Crystal record: Rb2KWS4 (I-42m)

This crystal was derived from K3WS4 (I-43m; itself a constructed crystal) by replacing 66.7% of the K by Rb in an ordered pattern.

The DFT code relaxed the cell in r2SCAN, with the DFT code's soft PAW datasets, plane waves to 500 eV, Gaussian smearing of 0.1 eV. A copy was also relaxed with the hybrid HSE06, PBEsol and the machine-learned potential PET-MAD-S 1.6.

Computing times, on virtual CPUs of a shared Intel Xeon server
Method | k-points | One run
r2SCAN | 7×7×7 | 5 min on 1 CPU
PBEsol | 7×7×7 | 2.9 min on 1 CPU
r2SCAN+SOC | 7×7×7 | 2.3 min on 4 CPUs
HSE06 | 6×6×6 | 2.3 min on 6 CPUs
PET-MAD-S 1.6 | n/a | under 1 s on 1 CPU
One run is the wall time to compute the 8-atom cell from scratch, at fixed geometry with those k-points, plus any analysis of its bands, orbitals and charges, which differs between methods.

A machine-learned potential finds that this structure, once disturbed, distorts and gains at least 6 meV per atom. The formation energy's elemental references include the S8 molecule. HSE06 tends to make a metal's bands too wide and its moments too large, so a GGA is often nearer to measurement. The density of states is a broadened average over interpolated bands, and can be 20% or more from the value at the Fermi level itself.

The crystal is tetragonal (I-42m). Its primitive cell in POSCAR format:
Rb2KWS4
1.0
-3.8581 4.0017 4.0017
3.8581 -4.0017 4.0017
3.8581 4.0017 -4.0017
S Rb K W
4 2 1 1
Direct
0.3219 0.9918 0.9918
0 0.3301 0.0082
0.6781 0.6699 0.6699
0 0.0082 0.3301
0.5 0.5 0
0.5 0 0.5
0 0.5 0.5
0 0 0

Property | Method and value
Formation energy (eV/atom) | r2SCAN gives −1.142, HSE06 gives −0.980, PBEsol gives −0.947, PET-MAD-S 1.6 gives −1.163
Volume per atom (Å³) | r2SCAN gives 30.89, HSE06 gives 31.66, PBEsol gives 29.82, PET-MAD-S 1.6 gives 31.51
Density of states within 0.4 eV of E_F (states/eV per atom) | r2SCAN gives 0.56, HSE06 gives 0.52, PBEsol gives 0.54

It has no band gap in r2SCAN, and the states at the Fermi level are mainly W d and S p. It has none in HSE06 either.

At 0 K, r2SCAN finds no imaginary vibration at the zone centre, though PBEsol finds almost no stiffness against one strain.